Relaxed structures from a DFT study of these cases:
- solid Mo(C2HF2N)(CO)5 (C2HF2N has SMILES [C-]#[N+]C(F)F); molecular crystal, 2 formula units per primitive cell, hypothetical packing copied from the Cr analogue
- gaseous Mo(C2HF2N)(CO)5 (C2HF2N has SMILES [C-]#[N+]C(F)F); 2 formula units per primitive cell, hypothetical packing copied from the Cr analogue

They can include metastable forms, forms that only their symmetry keeps from distorting, and reference structures, such as a clean host or a free molecule. Many lattices were held, and may come from another functional.

The crystal (Mo(C2HF2N)(CO)5), relaxed in rev-vdW-DF2 with the lattice free:
{"group": "P-1", "cell": {"a": 6.631, "b": 8.584, "c": 9.441, "alpha": 92.51, "beta": 109.87, "gamma": 98.54}, "sites": [["C", "2i", 0.1792, 0.8741, 0.3213], ["C", "2i", 0.1836, 0.865, 0.0117], ["C", "2i", 0.2265, 0.6635, 0.6703], ["C", "2i", 0.2352, 0.5918, 0.1845], ["C", "2i", 0.4003, 0.2355, 0.8868], ["C", "2i", 0.4004, 0.2275, 0.5793], ["C", "2i", 0.4547, 0.9426, 0.7377], ["F", "2i", 0.2253, 0.5945, 0.5348], ["F", "2i", 0.2982, 0.561, 0.7774], ["H", "2i", 0.0599, 0.6776, 0.6592], ["Mo", "2i", 0.3908, 0.8222, 0.2179], ["N", "2i", 0.3723, 0.807, 0.7103], ["O", "2i", 0.0587, 0.8983, 0.381], ["O", "2i", 0.07, 0.887, 0.893], ["O", "2i", 0.1448, 0.4627, 0.1714], ["O", "2i", 0.284, 0.2683, 0.9467], ["O", "2i", 0.2852, 0.2585, 0.465]]}

A free molecule (7 C, 2 F, 1 H, 1 Mo, 1 N and 5 O atoms), relaxed in rev-vdW-DF2:
17
pbc="F F F"
H 2.569 -1.487 2.456
O -2.494 2.898 -2.156
O 1.745 2.85 -0.486
O -1.767 1.834 2.214
O -3.085 -1.381 -0.715
O 0.433 -0.35 -3.414
F 1.294 -3.051 2.555
F 2.897 -2.882 1.033
C -1.839 2.124 -1.596
C 0.869 2.093 -0.529
C -1.378 1.443 1.196
C -2.22 -0.613 -0.679
C 0.031 0.045 -2.403
C 0.482 -0.642 0.392
N 1.135 -1.466 0.948
C 2.006 -2.159 1.789
Mo -0.679 0.746 -0.606

A free molecule (7 C, 2 F, 1 H, 1 Mo, 1 N and 5 O atoms), relaxed in rev-vdW-DF2:
17
pbc="F F F"
H 2.424 -2.871 0.912
O -2.559 2.706 -2.327
O 1.649 2.964 -0.64
O -1.825 2.001 2.142
O -3.013 -1.457 -0.546
O 0.503 -0.536 -3.283
F 3.064 -1.662 2.398
F 1.292 -2.983 2.582
C -1.885 2.003 -1.7
C 0.808 2.169 -0.621
C -1.419 1.559 1.152
C -2.174 -0.659 -0.564
C 0.07 -0.067 -2.317
C 0.522 -0.5 0.519
N 1.21 -1.203 1.186
C 2.019 -2.218 1.7
Mo -0.684 0.756 -0.593
